Relaxed structures: P63mc CdBr2(0001) on Pnma BaCl2(001)

8 cells of CdBr2(0001) on 3 of BaCl2(001), with [11-20] along [100]; the film is strained by +2.2% and −2.0% in the plane and +0.5% along its normal. The learned potential PET-MAD placed the film on the substrate, for up to three pairs of terminations. DFT then relaxed up to 6 Å on each side of the interface, with the rest of the substrate held and the rest of the film rigid, and the same atoms of each slab alone.

The interface (24 Ba, 64 Br, 32 Cd and 48 Cl atoms), relaxed in r2SCAN+rVV10:
168
Lattice="0 7.8231 0 -14.1229 0 0 0 0 56" pbc="T T F"
Cl -10.596 7.705 6.916
Cl -5.889 7.705 6.916
Cl -1.181 7.705 6.916
Ba -12.951 5.918 7.595
Ba -8.244 5.918 7.595
Ba -3.536 5.918 7.595
Cl -12.953 2.825 7.657
Cl -8.245 2.825 7.657
Cl -3.538 2.825 7.657
Cl -10.595 4.966 9.224
Cl -5.888 4.966 9.224
Cl -1.18 4.966 9.224
Ba -10.606 1.917 9.508
Ba -5.898 1.917 9.508
Ba -1.19 1.917 9.508
Cl -12.951 7.586 10.17
Cl -8.244 7.586 10.17
Cl -3.536 7.586 10.17
Cl -12.944 3.673 11.605
Cl -8.236 3.673 11.605
Cl -3.529 3.673 11.605
Ba -10.592 5.859 12.117
Ba -5.885 5.859 12.117
Ba -1.177 5.859 12.117
Cl -10.592 1.125 12.585
Cl -5.885 1.125 12.585
Cl -1.177 1.125 12.585
Cl -12.946 6.699 13.888
Cl -8.238 6.699 13.888
Cl -3.531 6.699 13.888
Ba -12.946 1.964 14.356
Ba -8.238 1.964 14.356
Ba -3.531 1.964 14.356
Cl -10.592 4.143 14.851
Cl -5.885 4.143 14.851
Cl -1.177 4.143 14.851
Cl -10.592 0.231 16.333
Cl -5.885 0.231 16.333
Cl -1.177 0.231 16.333
Ba -12.946 5.876 16.828
Ba -8.238 5.876 16.828
Ba -3.531 5.876 16.828
Cl -12.946 2.787 17.296
Cl -8.238 2.787 17.296
Cl -3.531 2.787 17.296
Cl -10.592 5.036 18.6
Cl -5.885 5.036 18.6
Cl -1.177 5.036 18.6
Ba -10.592 1.947 19.067
Ba -5.885 1.947 19.067
Ba -1.177 1.947 19.067
Cl -12.955 7.58 19.576
Cl -8.242 7.593 19.575
Cl -3.516 7.584 19.582
Cl -8.233 3.633 20.969
Cl -3.53 3.65 20.973
Cl -12.943 3.653 21.001
Ba -10.609 5.808 21.64
Ba -5.866 5.797 21.645
Ba -1.169 5.845 21.628
Cl -5.86 1.012 21.949
Cl -10.627 1.021 21.96
Cl -1.154 1.045 21.973
Ba -8.231 1.93 23.547
Cl -8.241 6.67 23.457
Cl -3.526 6.707 23.546
Ba -12.946 1.989 23.631
Ba -3.525 1.976 23.579
Cl -12.936 6.71 23.574
Cl -1.2 3.889 24.042
Cl -10.543 3.789 24.101
Cl -5.898 3.797 24.127
Br -4.316 0.989 27.007
Br -7.911 2.908 27.048
Br -7.877 6.842 27.044
Br -11.422 1.006 27.055
Br -11.468 4.912 27.148
Br -4.282 4.898 27.057
Br -0.831 6.833 27.075
Br -0.759 2.842 27.192
Cd -9.034 0.956 28.647
Cd -5.498 2.953 28.567
Cd -9.097 4.911 28.599
Cd -1.996 4.88 28.638
Cd -12.624 6.845 28.642
Cd -5.536 6.818 28.573
Cd -1.962 0.924 28.723
Cd -12.561 2.943 28.753
Br -6.655 0.981 30.142
Br -6.731 4.867 30.139
Br -10.198 2.928 30.212
Br -3.191 2.913 30.194
Br -3.222 6.836 30.204
Br -10.236 6.866 30.199
Br -13.723 0.938 30.271
Br -13.817 4.895 30.252
Br -11.476 0.969 33.352
Br -4.415 0.969 33.352
Br -7.946 2.924 33.352
Br -0.884 2.924 33.352
Br -11.476 4.88 33.352
Br -4.415 4.88 33.352
Br -7.946 6.836 33.352
Br -0.884 6.836 33.352
Cd -13.828 0.97 34.924
Cd -6.767 0.97 34.924
Cd -10.298 2.926 34.924
Cd -3.236 2.926 34.924
Cd -13.828 4.882 34.924
Cd -6.767 4.882 34.924
Cd -10.298 6.837 34.924
Cd -3.236 6.837 34.924
Br -9.122 0.97 36.496
Br -2.06 0.97 36.496
Br -12.652 2.926 36.496
Br -5.591 2.926 36.496
Br -9.122 4.882 36.496
Br -2.06 4.882 36.496
Br -12.652 6.838 36.496
Br -5.591 6.838 36.496
Br -11.463 0.968 39.694
Br -4.401 0.968 39.694
Br -7.932 2.924 39.694
Br -0.871 2.924 39.694
Br -11.463 4.88 39.694
Br -4.401 4.88 39.694
Br -7.932 6.835 39.694
Br -0.871 6.835 39.694
Cd -9.112 0.967 41.266
Cd -2.05 0.967 41.266
Cd -12.643 2.922 41.266
Cd -5.581 2.922 41.266
Cd -9.112 4.878 41.266
Cd -2.05 4.878 41.266
Cd -12.643 6.834 41.266
Cd -5.581 6.834 41.266
Br -13.819 0.967 42.837
Br -6.758 0.967 42.837
Br -10.289 2.923 42.837
Br -3.227 2.923 42.837
Br -13.819 4.879 42.837
Br -6.758 4.879 42.837
Br -10.289 6.834 42.837
Br -3.227 6.834 42.837
Br -11.514 0.967 45.974
Br -4.452 0.967 45.974
Br -7.983 2.923 45.974
Br -0.922 2.923 45.974
Br -11.514 4.878 45.974
Br -4.452 4.878 45.974
Br -7.983 6.834 45.974
Br -0.922 6.834 45.974
Cd -13.863 0.969 47.534
Cd -6.802 0.969 47.534
Cd -10.332 2.925 47.534
Cd -3.271 2.925 47.534
Cd -13.863 4.881 47.534
Cd -6.802 4.881 47.534
Cd -10.332 6.836 47.534
Cd -3.271 6.836 47.534
Br -9.154 0.969 49.099
Br -2.092 0.969 49.099
Br -12.684 2.925 49.099
Br -5.623 2.925 49.099
Br -9.154 4.881 49.099
Br -2.092 4.881 49.099
Br -12.684 6.836 49.099
Br -5.623 6.836 49.099

The strained slab of P63mc CdBr2(0001) alone (64 Br and 32 Cd atoms), relaxed in r2SCAN+rVV10:
96
Lattice="0 7.8231 0 -14.1229 0 0 0 0 35.84" pbc="T T F"
Br -11.403 0.965 6.907
Br -4.341 0.97 6.91
Br -7.872 2.921 6.915
Br -0.809 2.924 6.914
Br -11.401 4.878 6.91
Br -4.341 4.875 6.911
Br -7.871 6.834 6.91
Br -0.809 6.835 6.912
Cd -9.05 0.964 8.477
Cd -1.987 0.968 8.478
Cd -12.578 2.923 8.477
Cd -5.519 2.923 8.477
Cd -9.05 4.88 8.475
Cd -1.989 4.879 8.476
Cd -12.579 6.832 8.474
Cd -5.518 6.833 8.473
Br -13.758 0.964 10.034
Br -6.698 0.964 10.032
Br -10.227 2.921 10.033
Br -3.169 2.921 10.034
Br -13.762 4.875 10.035
Br -6.7 4.876 10.031
Br -10.23 6.83 10.037
Br -3.169 6.833 10.034
Br -11.46 0.966 13.186
Br -4.398 0.966 13.186
Br -7.929 2.922 13.186
Br -0.867 2.922 13.186
Br -11.46 4.878 13.186
Br -4.398 4.878 13.186
Br -7.929 6.834 13.186
Br -0.867 6.834 13.186
Cd -13.812 0.968 14.759
Cd -6.75 0.968 14.759
Cd -10.281 2.923 14.759
Cd -3.219 2.923 14.759
Cd -13.812 4.879 14.759
Cd -6.75 4.879 14.759
Cd -10.281 6.835 14.759
Cd -3.219 6.835 14.759
Br -9.105 0.968 16.331
Br -2.043 0.968 16.331
Br -12.636 2.924 16.331
Br -5.574 2.924 16.331
Br -9.105 4.88 16.331
Br -2.043 4.88 16.331
Br -12.636 6.835 16.331
Br -5.574 6.835 16.331
Br -11.446 0.966 19.528
Br -4.384 0.966 19.528
Br -7.915 2.921 19.528
Br -0.854 2.921 19.528
Br -11.446 4.877 19.528
Br -4.384 4.877 19.528
Br -7.915 6.833 19.528
Br -0.854 6.833 19.528
Cd -9.095 0.964 21.1
Cd -2.034 0.964 21.1
Cd -12.626 2.92 21.1
Cd -5.564 2.92 21.1
Cd -9.095 4.876 21.1
Cd -2.034 4.876 21.1
Cd -12.626 6.831 21.1
Cd -5.564 6.831 21.1
Br -13.802 0.965 22.672
Br -6.741 0.965 22.672
Br -10.272 2.92 22.672
Br -3.21 2.92 22.672
Br -13.802 4.876 22.672
Br -6.741 4.876 22.672
Br -10.272 6.832 22.672
Br -3.21 6.832 22.672
Br -11.497 0.965 25.808
Br -4.436 0.965 25.808
Br -7.967 2.92 25.808
Br -0.905 2.92 25.808
Br -11.497 4.876 25.808
Br -4.436 4.876 25.808
Br -7.967 6.832 25.808
Br -0.905 6.832 25.808
Cd -13.846 0.967 27.369
Cd -6.785 0.967 27.369
Cd -10.316 2.923 27.369
Cd -3.254 2.923 27.369
Cd -13.846 4.878 27.369
Cd -6.785 4.878 27.369
Cd -10.316 6.834 27.369
Cd -3.254 6.834 27.369
Br -9.137 0.967 28.933
Br -2.076 0.967 28.933
Br -12.668 2.923 28.933
Br -5.606 2.923 28.933
Br -9.137 4.878 28.933
Br -2.076 4.878 28.933
Br -12.668 6.834 28.933
Br -5.606 6.834 28.933
